Relaxed structures from a DFT study of interstitial H in amorphous In-Ga-Zn oxide (In:Ga:Zn = 1:4:1)

They can include metastable forms and reference structures, such as a clean host or a free molecule. Learned potentials proposed many of the starting structures, and made any amorphous part.

A periodic cell (Ga48HIn12O102Zn12, charge +1), relaxed in HSE06:
175
Lattice="12.8 0 0 0 12.8 0 0 0 12.8" pbc="T T T"
O 8.449 0.059 0.01
O 5.461 0.091 0.247
O 7.45 4.597 0.198
O 0.019 3.924 0.321
Zn 11.952 5.701 0.265
O 8.49 9.99 0.335
O 11.123 10.78 0.29
O 4.898 3.905 0.413
O 2.719 5.947 0.35
O 11.799 1.268 0.577
Ga 5.334 1.986 0.587
O 9.563 2.992 0.608
In 6.963 11.423 0.652
Zn 1.7 7.598 0.842
Ga 1.525 10.644 0.796
Ga 2.648 0.772 1.153
O 10.305 5.596 1.201
Zn 8.699 1.405 1.313
Zn 1.456 4.653 1.33
O 10.785 8.396 1.287
Ga 4.299 8.845 1.361
O 7.902 6.92 1.457
Ga 9.851 10.029 1.621
O 2.867 11.823 1.619
O 6.799 2.185 1.741
O 2.524 9.158 1.715
In 4.236 5.383 1.761
O 0.366 6.466 1.772
O 5.72 9.989 1.791
O 4.086 1.621 2.011
Ga 7.077 4.078 1.965
O 4.974 7.271 1.997
O 1.474 1.821 2.121
Ga 10.093 4.005 2.053
Ga 9.608 7.17 2.067
Ga 12.458 1.78 2.217
O 0.549 11.103 2.45
Zn 6.768 8.032 2.488
O 7.141 12.087 2.646
O 11.556 3.258 2.945
O 2.638 4.405 2.883
O 8.813 8.892 2.927
O 10.139 11.312 2.947
O 9.335 1.2 3.138
O 8.555 4.117 3.07
O 5.694 4.606 3.078
In 5.673 0.913 3.249
Ga 2.173 11.533 3.31
Ga 12.402 6.981 3.361
Ga 11.875 11.476 3.501
O 12.091 0.606 3.632
Ga 6.083 10.635 3.614
O 10.563 6.658 3.669
In 2.658 2.388 3.893
O 0.118 8.642 3.929
Ga 8.481 12.476 3.965
O 6.136 8.841 4.158
O 4.934 11.974 4.164
O 3.093 7.334 4.384
O 2.839 10.254 4.417
O 2.21 0.168 4.533
Ga 10.633 1.299 4.468
Zn 8.304 2.843 4.507
Zn 12.393 4.096 4.486
Zn 2.31 5.559 4.493
Ga 1.902 8.701 4.522
O 4.654 2.348 4.629
O 7.244 1.13 4.657
O 0.371 5.874 4.666
Ga 8.837 9.42 4.675
Ga 5.235 4.243 4.863
O 7.695 10.919 4.864
O 1.021 2.92 5.084
O 12.642 11.186 5.161
O 10.493 9.846 5.315
O 10.128 2.732 5.449
Ga 9.934 6.702 5.416
In 4.925 7.735 5.358
O 9.728 12.796 5.498
O 5.939 5.934 5.602
O 3.548 4.584 5.705
O 8.491 7.82 5.652
Ga 12.19 9.241 5.706
O 6.803 3.541 5.771
Ga 0.91 12.549 5.833
In 3.779 11.543 5.892
O 9.168 5.173 6.115
In 6.025 1.57 6.309
O 11.404 7.41 6.291
O 1.129 8.735 6.253
O 5.356 10.268 6.44
O 12.008 4.414 6.533
Ga 7.347 5.179 6.509
Ga 12.683 6.164 6.812
O 0.08 0.942 6.898
Ga 0.371 2.776 6.856
Ga 7.032 11.051 6.87
Zn 10.327 11.053 6.883
O 4.415 0.416 6.987
Ga 10.19 3.743 7.036
O 1.952 11.518 6.997
Ga 9.068 0.707 7.14
O 3.849 8.231 7.101
O 7.346 0.036 7.221
O 1.697 6.226 7.23
O 8.574 10.053 7.253
Ga 2.95 4.825 7.438
Ga 8.066 8.313 7.434
Ga 2.127 8.005 7.625
O 11.938 9.979 7.688
O 8.786 2.446 7.778
O 6.379 7.772 7.822
O 1.76 3.428 7.926
Ga 5.159 9.192 8.085
O 10.251 12.564 8.149
Ga 0.86 10.688 8.231
O 11.648 2.613 8.284
O 5.842 2.273 8.354
O 7.343 5.203 8.367
O 10.18 4.799 8.627
O 9.215 7.487 8.588
O 6.394 10.514 8.642
Ga 4.491 0.981 8.705
O 12.43 6.984 8.656
O 3.963 5.324 8.833
In 11.026 8.454 8.812
Zn 5.677 6.153 8.912
In 11.925 0.631 9.028
O 1.712 9.235 8.957
Ga 7.488 2.563 9.107
Ga 8.827 5.819 9.336
O 0.511 11.972 9.48
O 3.007 1.613 9.568
Ga 11.441 3.916 9.574
Ga 1.531 3.121 9.757
O 4.549 8.751 9.778
O 0.286 4.6 9.976
Ga 6.69 11.646 9.978
O 5.12 12.673 10.036
O 7.714 0.827 10.184
Ga 0.429 6.426 10.214
O 2.122 7.048 10.474
O 8.441 11.148 10.461
O 0.359 1.903 10.611
O 7.728 3.51 10.642
O 10.418 9.085 10.72
H 7.131 1.167 10.893
In 2.677 9.085 10.855
Zn 1.668 12.565 10.917
O 10.932 0.188 11.005
O 5.583 5.726 10.974
Ga 3.707 2.292 11.139
O 10.721 3.349 11.141
O 2.687 3.78 11.068
In 3.506 5.696 11.114
O 9.047 5.779 11.15
O 7.368 8.261 11.228
Ga 5.662 8.932 11.228
Ga 9.159 12.696 11.158
Ga 8.733 9.542 11.35
O 5.507 2.333 11.444
O 2.982 11.094 11.383
O 12.207 6.925 11.635
O 5.962 10.769 11.572
Ga 6.163 4.127 11.706
Ga 4.459 12.089 11.721
Ga 9.085 4.027 11.918
Ga 12.147 2.586 12.075
O 3.044 0.909 12.164
O 4.248 8.525 12.324
In 11.766 8.874 12.311
Zn 7.773 6.658 12.378
O 1.037 9.193 12.416
O 0.798 12.112 12.62
Ga 11.803 12.363 12.561

A periodic cell (Ga48HIn12O102Zn12, charge -1), relaxed in r2SCAN:
175
Lattice="12.8 0 0 0 12.8 0 0 0 12.8" pbc="T T T"
O 8.518 -0.001 0.023
O 5.424 0.047 0.237
O 7.426 4.586 0.194
O 0.033 3.898 0.332
Zn 11.962 5.671 0.265
O 2.704 5.946 0.332
O 8.497 9.878 0.289
O 11.137 10.753 0.33
O 4.873 3.892 0.4
Ga 5.341 1.951 0.544
O 11.804 1.253 0.602
O 9.559 2.98 0.615
In 6.993 11.382 0.608
Zn 1.73 7.598 0.849
Ga 1.456 10.627 0.864
Ga 2.658 0.768 1.169
O 10.326 5.571 1.21
Zn 8.697 1.379 1.292
Zn 1.46 4.642 1.339
O 10.812 8.358 1.314
Ga 4.223 8.897 1.436
O 7.894 6.812 1.544
Ga 9.838 10.002 1.602
O 2.84 11.802 1.632
O 6.805 2.176 1.711
In 4.244 5.385 1.74
O 0.378 6.449 1.774
O 5.687 10.009 1.809
O 2.431 9.133 1.896
O 4.097 1.621 2.007
Ga 7.085 4.082 1.956
Ga 10.091 3.982 2.064
Ga 9.603 7.138 2.078
O 4.872 7.301 2.076
O 1.482 1.818 2.157
Ga 12.466 1.77 2.242
Zn 6.714 7.95 2.489
O 0.506 11.15 2.485
O 7.164 12.087 2.617
O 2.634 4.43 2.896
O 8.825 8.887 2.904
O 10.101 11.328 2.931
O 11.563 3.258 2.961
O 9.358 1.218 3.121
O 8.554 4.117 3.083
O 5.702 4.611 3.074
In 5.693 0.921 3.237
Ga 12.402 6.993 3.349
Ga 2.144 11.565 3.338
Ga 11.822 11.488 3.539
Ga 6.103 10.636 3.598
O 12.089 0.614 3.672
O 10.572 6.634 3.688
In 2.667 2.42 3.923
O 0.126 8.656 3.914
Ga 8.503 12.485 3.943
O 6.187 8.835 4.148
O 4.964 11.982 4.179
O 2.835 10.293 4.439
Ga 10.624 1.335 4.487
Zn 8.294 2.875 4.537
Zn 12.378 4.129 4.489
Zn 2.348 5.618 4.499
O 3.161 7.37 4.505
Ga 1.933 8.71 4.473
O 2.216 0.202 4.555
O 7.263 1.159 4.642
O 4.677 2.358 4.628
Ga 8.838 9.416 4.649
O 0.393 5.896 4.669
Ga 5.244 4.271 4.865
O 7.711 10.926 4.851
O 0.986 2.927 5.085
O 12.652 11.208 5.176
O 10.511 9.867 5.266
Ga 9.936 6.693 5.438
O 9.729 0.011 5.503
O 10.125 2.779 5.453
In 5.01 7.855 5.518
O 5.918 5.954 5.62
O 8.505 7.833 5.646
O 3.529 4.541 5.685
Ga 12.215 9.261 5.7
O 6.802 3.57 5.795
In 3.798 11.544 5.913
Ga 0.912 12.582 5.853
O 9.144 5.178 6.138
O 1.149 8.738 6.233
In 6.034 1.591 6.328
O 11.411 7.435 6.29
O 5.357 10.211 6.41
O 11.98 4.442 6.534
Ga 7.32 5.213 6.562
Ga 12.699 6.178 6.786
Ga 7.019 11.036 6.843
Zn 10.337 11.08 6.832
O 0.065 0.966 6.919
Ga 0.33 2.807 6.857
O 4.395 0.435 6.993
O 1.954 11.549 7.018
Ga 10.13 3.737 7.088
O 7.329 0.025 7.154
Ga 9.047 0.702 7.189
O 1.715 6.229 7.201
O 3.836 8.294 7.246
O 8.59 10.08 7.254
Ga 2.954 4.823 7.424
Ga 8.09 8.337 7.442
Ga 2.098 8.015 7.646
O 11.96 10.013 7.645
O 6.36 7.837 7.686
O 8.745 2.445 7.797
O 1.749 3.431 7.91
O 10.281 12.547 8.124
Ga 5.182 9.214 8.23
O 11.605 2.644 8.29
Ga 0.859 10.726 8.251
O 5.84 2.258 8.387
O 7.31 5.36 8.398
O 9.274 7.484 8.53
O 12.478 6.999 8.63
O 6.358 10.602 8.624
Ga 4.489 0.975 8.732
O 10.135 4.833 8.666
O 3.966 5.333 8.811
In 11.066 8.477 8.77
Zn 5.643 6.264 8.948
O 1.684 9.257 8.98
In 11.908 0.651 9.053
Ga 7.477 2.325 9.263
Ga 8.791 5.886 9.4
O 0.493 11.989 9.509
O 2.977 1.607 9.574
Ga 11.41 3.951 9.592
Ga 1.519 3.113 9.74
O 4.678 8.559 9.905
Ga 6.811 11.748 9.946
O 7.849 0.65 9.954
O 0.279 4.604 9.952
O 5.141 12.659 10.026
Ga 0.439 6.425 10.203
O 2.127 7.061 10.435
O 8.528 11.123 10.453
O 0.339 1.906 10.604
O 7.743 3.5 10.645
O 10.544 9.12 10.684
O 7.545 8.265 10.825
In 2.712 9.11 10.845
O 5.572 5.688 10.947
Zn 1.673 12.617 10.931
O 10.938 0.233 11.028
O 2.649 3.793 11.057
In 3.502 5.692 11.085
Ga 9.135 12.752 11.101
Ga 3.667 2.295 11.161
O 10.719 3.388 11.174
O 8.999 5.825 11.217
O 2.987 11.157 11.222
Ga 8.799 9.511 11.256
O 5.468 2.325 11.418
Ga 5.774 8.753 11.444
O 12.217 6.888 11.637
O 6.017 10.703 11.555
Ga 6.164 4.096 11.677
Ga 4.536 11.973 11.663
Ga 9.056 4.059 11.946
Ga 12.127 2.566 12.086
O 2.94 0.964 12.186
In 11.789 8.846 12.326
Zn 7.617 6.766 12.374
O 4.064 8.74 12.407
O 1.06 9.173 12.469
O 0.775 12.062 12.611
Ga 11.778 12.346 12.565
H 6.171 7.707 12.705

A periodic cell (Ga48HIn12O102Zn12, charge -1), relaxed in HSE06:
175
Lattice="12.8 0 0 0 12.8 0 0 0 12.8" pbc="T T T"
O 8.486 0.018 0.009
O 5.395 0.027 0.225
O 7.435 4.579 0.194
O 0.038 3.909 0.324
Zn 11.955 5.681 0.275
O 2.727 5.947 0.329
O 8.5 9.92 0.309
O 11.138 10.762 0.335
O 4.914 3.892 0.444
Ga 5.33 1.929 0.548
O 11.833 1.256 0.589
O 9.564 2.979 0.603
In 6.982 11.396 0.616
Zn 1.735 7.6 0.842
Ga 1.446 10.617 0.889
Ga 2.652 0.765 1.172
O 10.327 5.579 1.228
Zn 8.684 1.388 1.288
Zn 1.467 4.663 1.327
O 10.805 8.371 1.309
Ga 4.224 8.905 1.435
O 7.904 6.86 1.516
Ga 9.841 10.011 1.614
O 2.818 11.805 1.644
O 6.788 2.155 1.713
In 4.249 5.389 1.743
O 0.381 6.461 1.774
O 5.698 10.002 1.816
Ga 7.05 4.056 1.941
O 2.435 9.133 1.898
O 4.098 1.602 2.005
Ga 10.075 3.985 2.054
Ga 9.604 7.153 2.08
O 4.863 7.304 2.062
O 1.481 1.808 2.173
Ga 12.464 1.777 2.238
Zn 6.705 7.965 2.477
O 0.503 11.14 2.506
O 7.145 12.092 2.622
O 11.552 3.259 2.947
O 2.643 4.43 2.888
O 8.838 8.89 2.918
O 10.108 11.321 2.948
O 9.336 1.208 3.12
O 8.53 4.096 3.056
O 5.699 4.618 3.081
In 5.674 0.914 3.248
Ga 12.407 6.987 3.356
Ga 2.137 11.573 3.35
Ga 6.099 10.632 3.605
Ga 11.822 11.497 3.554
O 12.068 0.621 3.659
O 10.575 6.647 3.686
In 2.657 2.423 3.922
O 0.134 8.644 3.93
Ga 8.48 12.49 3.949
O 6.163 8.833 4.154
O 4.961 11.977 4.185
O 2.827 10.305 4.448
Ga 10.603 1.332 4.472
Zn 8.285 2.877 4.53
Zn 12.376 4.116 4.489
Zn 2.345 5.62 4.488
O 3.155 7.377 4.513
Ga 1.937 8.721 4.478
O 2.206 0.205 4.562
O 7.241 1.163 4.64
O 4.657 2.363 4.624
O 0.391 5.878 4.653
Ga 8.853 9.425 4.656
O 7.708 10.92 4.842
Ga 5.237 4.271 4.866
O 0.991 2.925 5.088
O 12.642 11.221 5.194
O 10.523 9.861 5.28
O 10.125 2.78 5.44
Ga 9.943 6.697 5.433
O 9.713 0.021 5.496
In 5.005 7.836 5.51
O 5.921 5.951 5.624
O 8.521 7.84 5.649
O 3.529 4.559 5.688
Ga 12.219 9.248 5.707
O 6.791 3.568 5.793
In 3.803 11.546 5.918
Ga 0.921 12.576 5.87
O 9.149 5.18 6.129
O 1.159 8.76 6.237
In 6.033 1.59 6.327
O 11.426 7.421 6.279
O 5.353 10.228 6.43
O 11.988 4.435 6.54
Ga 7.327 5.207 6.55
Ga 12.686 6.169 6.817
Ga 7.017 11.037 6.846
Zn 10.349 11.072 6.842
O 0.094 0.969 6.936
Ga 0.339 2.804 6.859
O 4.404 0.436 6.991
O 1.964 11.541 7.024
O 7.332 0.025 7.14
Ga 10.135 3.73 7.078
Ga 9.049 0.696 7.186
O 1.7 6.244 7.209
O 3.859 8.282 7.238
O 8.588 10.081 7.235
Ga 2.94 4.835 7.417
Ga 8.101 8.339 7.439
Ga 2.118 8.026 7.628
O 6.38 7.834 7.699
O 11.964 9.993 7.666
O 8.753 2.438 7.79
O 1.744 3.445 7.912
O 10.3 12.557 8.107
Ga 5.201 9.205 8.229
O 11.607 2.636 8.286
Ga 0.867 10.717 8.255
O 5.853 2.248 8.379
O 7.329 5.358 8.383
O 9.285 7.498 8.536
O 6.38 10.59 8.627
Ga 4.5 0.974 8.729
O 10.144 4.821 8.654
O 12.454 6.995 8.65
O 3.946 5.353 8.798
In 11.069 8.484 8.809
Zn 5.651 6.219 8.938
O 1.699 9.248 8.975
In 11.913 0.651 9.051
Ga 7.487 2.313 9.254
Ga 8.811 5.885 9.377
O 0.491 11.989 9.498
O 2.993 1.614 9.563
Ga 11.414 3.939 9.585
Ga 1.515 3.126 9.738
O 7.871 0.64 9.933
O 0.273 4.613 9.949
O 4.679 8.581 9.908
Ga 6.835 11.743 9.936
O 5.169 12.66 10.014
Ga 0.433 6.431 10.216
O 2.12 7.065 10.47
O 8.546 11.126 10.457
O 0.33 1.926 10.59
O 7.726 3.464 10.656
O 10.55 9.125 10.709
In 2.719 9.115 10.841
O 5.547 5.641 10.929
O 7.564 8.281 10.874
Zn 1.671 12.594 10.937
O 10.939 0.227 11.028
O 2.654 3.796 11.045
In 3.494 5.688 11.072
Ga 9.137 12.755 11.105
Ga 3.647 2.284 11.16
O 10.721 3.388 11.166
O 8.99 5.799 11.19
O 3.006 11.164 11.164
Ga 8.808 9.532 11.287
O 5.436 2.325 11.446
Ga 5.775 8.757 11.443
O 12.219 6.903 11.648
O 6.042 10.704 11.551
Ga 4.559 11.946 11.631
Ga 6.16 4.083 11.694
Ga 9.047 4.042 11.928
Ga 12.132 2.579 12.082
O 2.893 0.987 12.194
In 11.795 8.856 12.342
Zn 7.632 6.768 12.363
O 4.064 8.809 12.409
O 1.058 9.179 12.477
O 0.774 12.033 12.61
Ga 11.787 12.346 12.56
H 6.099 7.637 12.657

A periodic cell (Ga48HIn12O102Zn12, charge -1), relaxed in r2SCAN:
175
Lattice="12.8 0 0 0 12.8 0 0 0 12.8" pbc="T T T"
O 7.368 4.586 0.147
O 5.674 12.771 0.127
O 8.639 12.758 0.056
O 11.138 10.779 0.298
O 2.697 2.955 0.354
O 12.72 3.937 0.431
Zn 12.026 5.772 0.361
O 2.513 6.108 0.389
O 8.546 9.834 0.36
Ga 5.676 1.722 0.506
Ga 1.834 10.778 0.549
O 11.854 1.264 0.643
O 9.595 3.019 0.622
In 7.098 11.327 0.628
H 3.441 3.168 0.945
Zn 1.639 7.739 0.992
Ga 2.742 0.983 1.13
Zn 1.577 4.534 1.198
O 10.311 5.625 1.209
Zn 8.868 1.35 1.298
O 10.822 8.387 1.343
Ga 4.36 8.828 1.333
In 4.417 5.455 1.531
O 7.875 6.854 1.526
O 2.622 9.305 1.639
Ga 9.903 10.027 1.641
O 2.925 12.006 1.639
O 6.983 2.202 1.693
O 4.349 1.688 1.844
O 5.789 9.973 1.78
O 0.32 6.584 1.854
Ga 7.166 4.111 1.959
Ga 10.164 4.023 2.064
Ga 9.601 7.174 2.105
O 4.935 7.338 2.221
Ga 12.534 1.776 2.295
O 1.543 1.706 2.367
O 0.554 11.209 2.401
Zn 6.78 8.047 2.55
O 7.18 12.107 2.625
O 2.659 4.407 2.845
O 8.805 8.888 2.949
O 11.561 3.24 3.011
O 5.73 4.53 3.028
O 10.154 11.321 2.958
O 8.619 4.152 3.09
O 9.379 1.221 3.154
In 5.715 0.963 3.272
Ga 2.147 11.631 3.264
Ga 12.368 7.066 3.425
Ga 11.91 11.489 3.488
Ga 6.1 10.68 3.606
O 12.112 0.611 3.706
O 10.543 6.671 3.724
O 0.102 8.724 3.991
Ga 8.511 12.501 3.964
In 2.626 2.525 4.075
O 6.193 8.906 4.225
O 4.959 12.021 4.155
Zn 2.319 5.671 4.285
O 2.811 10.341 4.403
Ga 10.659 1.336 4.504
Zn 8.298 2.883 4.522
Zn 12.371 4.177 4.503
O 3.06 7.425 4.455
O 2.238 0.189 4.63
O 4.668 2.324 4.63
Ga 1.887 8.8 4.623
O 7.272 1.173 4.678
O 0.37 5.934 4.712
Ga 8.796 9.428 4.704
Ga 5.221 4.257 4.801
O 7.704 10.968 4.867
O 0.874 2.893 5.116
O 12.607 11.198 5.194
O 10.464 9.837 5.335
In 4.924 7.804 5.399
O 9.749 0.001 5.509
O 10.087 2.733 5.505
O 3.442 4.489 5.497
Ga 9.918 6.718 5.471
O 5.886 5.948 5.557
O 8.461 7.82 5.678
O 6.774 3.569 5.788
Ga 12.174 9.297 5.759
In 3.743 11.673 5.875
Ga 0.877 12.563 5.855
O 9.123 5.179 6.118
O 1.099 8.766 6.338
In 6.009 1.621 6.376
O 11.377 7.437 6.364
Ga 7.289 5.219 6.52
O 5.321 10.394 6.451
O 11.945 4.455 6.553
Ga 12.702 6.188 6.802
O 0.005 0.933 6.922
Ga 0.279 2.784 6.888
Ga 7.024 11.106 6.877
Zn 10.316 11.087 6.866
O 1.933 11.547 7.026
O 4.34 0.532 7.058
Ga 9.079 0.739 7.137
Ga 10.119 3.783 7.068
O 3.797 8.365 7.115
O 7.342 0.091 7.194
O 1.715 6.233 7.205
O 8.569 10.096 7.228
Ga 2.956 4.809 7.27
Ga 8.052 8.366 7.454
O 6.319 7.893 7.704
Ga 2.116 7.995 7.705
O 11.931 10.041 7.723
O 8.781 2.45 7.828
O 1.755 3.426 7.837
Ga 5.125 9.328 8.083
O 10.232 12.559 8.157
O 11.66 2.631 8.336
Ga 0.868 10.727 8.275
O 7.344 5.368 8.351
O 5.852 2.252 8.478
O 4.147 5.256 8.467
O 9.202 7.556 8.626
O 10.174 4.853 8.652
O 12.513 7.008 8.675
O 6.434 10.573 8.658
Ga 4.433 1.048 8.819
Zn 5.635 6.288 8.789
In 11.069 8.449 8.808
In 11.901 0.624 9.033
O 1.702 9.273 9.015
Ga 7.528 2.237 9.239
Ga 8.807 5.874 9.353
O 0.569 12.044 9.51
Ga 11.437 3.964 9.593
O 2.941 1.666 9.713
Ga 1.601 3.228 9.683
O 4.564 8.8 9.773
O 0.291 4.615 9.968
Ga 6.78 11.743 9.987
O 5.052 12.605 10.027
O 7.814 0.606 10.065
Ga 0.521 6.426 10.239
O 2.255 7.011 10.318
O 8.52 11.051 10.5
O 7.786 3.433 10.617
O 0.478 1.982 10.708
O 2.863 4.048 10.744
O 10.491 9.012 10.747
O 5.668 5.815 10.815
Zn 1.619 0.168 10.873
In 2.694 9.017 10.88
O 10.983 0.222 11.022
O 10.733 3.314 11.135
Ga 9.19 12.674 11.109
O 9.034 5.759 11.172
O 7.427 8.19 11.2
Ga 5.727 8.905 11.198
Ga 8.799 9.465 11.347
Ga 3.483 2.466 11.424
Ga 6.297 4.228 11.444
In 3.631 5.888 11.405
O 6.027 10.714 11.542
O 12.284 6.907 11.657
Ga 4.474 12.033 11.715
O 5.306 2.691 11.782
O 3.094 10.842 11.804
Ga 9.123 4.006 11.914
O 3.199 0.708 12.099
Ga 12.158 2.6 12.126
O 4.392 8.263 12.319
Zn 7.774 6.658 12.427
In 11.828 8.873 12.351
O 1.072 9.197 12.396
O 0.839 12.157 12.491
Ga 11.845 12.358 12.586

A periodic cell (Ga48HIn12O102Zn12, charge -1), relaxed in HSE06:
175
Lattice="12.8 0 0 0 12.8 0 0 0 12.8" pbc="T T T"
O 8.614 12.776 0.043
O 7.385 4.578 0.149
O 5.66 12.763 0.124
O 11.137 10.787 0.294
O 2.72 2.941 0.361
O 12.739 3.95 0.43
Zn 12.039 5.785 0.382
O 2.519 6.113 0.395
O 8.543 9.87 0.368
Ga 5.667 1.709 0.508
Ga 1.855 10.775 0.522
O 11.876 1.266 0.631
O 9.598 3.022 0.614
In 7.088 11.34 0.635
H 3.467 3.163 0.938
Zn 1.642 7.744 0.987
Ga 2.742 0.981 1.129
Zn 1.612 4.525 1.191
O 10.323 5.629 1.229
Zn 8.848 1.362 1.294
O 10.804 8.399 1.328
Ga 4.37 8.832 1.324
In 4.47 5.466 1.485
O 7.888 6.876 1.511
O 2.635 9.315 1.614
Ga 9.903 10.035 1.642
O 2.902 12.008 1.635
O 6.966 2.201 1.69
O 4.35 1.666 1.848
O 5.793 9.978 1.783
O 0.313 6.623 1.864
Ga 7.156 4.098 1.956
Ga 10.162 4.022 2.056
Ga 9.605 7.182 2.104
O 4.941 7.344 2.209
Ga 12.53 1.768 2.293
O 1.538 1.697 2.364
O 0.538 11.207 2.425
Zn 6.787 8.062 2.544
O 7.158 12.118 2.628
O 2.641 4.381 2.864
O 11.56 3.235 2.999
O 5.733 4.537 3.034
O 8.802 8.888 2.956
O 10.156 11.305 2.971
O 8.614 4.136 3.074
O 9.358 1.209 3.151
In 5.694 0.961 3.283
Ga 2.131 11.631 3.26
Ga 12.368 7.063 3.443
Ga 11.903 11.492 3.506
Ga 6.092 10.68 3.608
O 12.09 0.616 3.702
O 10.54 6.69 3.727
O 0.1 8.716 4.013
Ga 8.479 12.511 3.972
In 2.614 2.53 4.062
O 6.164 8.91 4.228
O 4.955 12.02 4.161
Zn 2.309 5.664 4.28
O 3.04 7.429 4.447
O 2.802 10.35 4.401
Ga 10.634 1.333 4.493
Zn 8.289 2.889 4.522
Zn 12.375 4.152 4.51
O 2.226 0.18 4.63
O 4.646 2.331 4.628
Ga 1.882 8.813 4.623
O 7.247 1.185 4.673
O 0.358 5.915 4.71
Ga 8.802 9.438 4.704
Ga 5.213 4.262 4.797
O 7.696 10.965 4.857
O 0.889 2.889 5.133
O 12.586 11.204 5.216
In 4.904 7.783 5.363
O 10.465 9.822 5.353
O 9.725 0.013 5.503
O 10.087 2.74 5.492
O 3.45 4.514 5.506
Ga 9.92 6.73 5.471
O 5.889 5.956 5.554
O 8.469 7.832 5.686
O 6.761 3.575 5.788
Ga 12.174 9.286 5.771
In 3.739 11.679 5.871
Ga 0.88 12.553 5.862
O 9.123 5.189 6.113
O 1.11 8.789 6.341
In 6 1.626 6.372
O 11.391 7.424 6.356
Ga 7.287 5.223 6.51
O 5.308 10.414 6.47
O 11.948 4.438 6.572
Ga 12.693 6.173 6.821
O 0.021 0.927 6.928
Ga 0.291 2.771 6.902
Ga 7.012 11.111 6.882
Zn 10.315 11.071 6.874
O 1.938 11.539 7.026
O 4.342 0.537 7.052
Ga 9.071 0.731 7.137
Ga 10.113 3.787 7.054
O 3.826 8.339 7.099
O 7.336 0.096 7.172
O 1.703 6.243 7.212
O 8.554 10.102 7.217
Ga 2.949 4.819 7.271
Ga 8.064 8.37 7.461
O 6.345 7.894 7.748
Ga 2.138 8.003 7.679
O 11.934 10.019 7.746
O 8.79 2.442 7.825
O 1.754 3.438 7.849
Ga 5.141 9.319 8.077
O 10.237 12.556 8.139
O 7.359 5.371 8.337
Ga 0.878 10.713 8.274
O 11.689 2.606 8.357
O 5.862 2.242 8.467
O 4.138 5.267 8.46
O 10.174 4.825 8.65
O 9.227 7.555 8.617
O 12.491 6.994 8.694
O 6.437 10.581 8.659
Ga 4.438 1.048 8.812
Zn 5.644 6.266 8.797
In 11.079 8.449 8.847
In 11.897 0.603 9.019
O 1.72 9.26 9.005
Ga 7.532 2.232 9.234
Ga 8.823 5.872 9.334
O 0.57 12.045 9.492
Ga 11.445 3.946 9.59
O 2.958 1.675 9.711
Ga 1.604 3.235 9.692
O 4.564 8.826 9.77
O 7.829 0.598 10.044
O 0.288 4.617 9.972
Ga 6.786 11.742 9.987
O 5.062 12.613 10.023
Ga 0.518 6.427 10.252
O 2.251 7.006 10.353
O 8.524 11.053 10.505
O 7.771 3.413 10.626
O 0.502 1.995 10.728
O 2.864 4.042 10.757
O 5.65 5.791 10.818
O 10.491 9.015 10.768
Zn 1.605 0.176 10.87
In 2.703 9.009 10.874
O 10.982 0.21 11.012
O 10.746 3.319 11.14
Ga 9.188 12.673 11.111
O 9.022 5.741 11.153
O 7.429 8.207 11.216
Ga 5.731 8.92 11.189
Ga 3.488 2.458 11.423
In 3.624 5.871 11.417
Ga 8.798 9.478 11.364
Ga 6.293 4.222 11.468
O 6.034 10.724 11.538
O 12.286 6.921 11.667
Ga 4.474 12.034 11.7
O 5.304 2.682 11.792
O 3.101 10.838 11.782
Ga 9.119 3.993 11.899
O 3.194 0.705 12.096
Ga 12.175 2.618 12.131
O 4.404 8.282 12.311
Zn 7.783 6.655 12.418
In 11.833 8.883 12.363
O 1.074 9.202 12.382
O 0.836 12.139 12.478
Ga 11.85 12.359 12.576
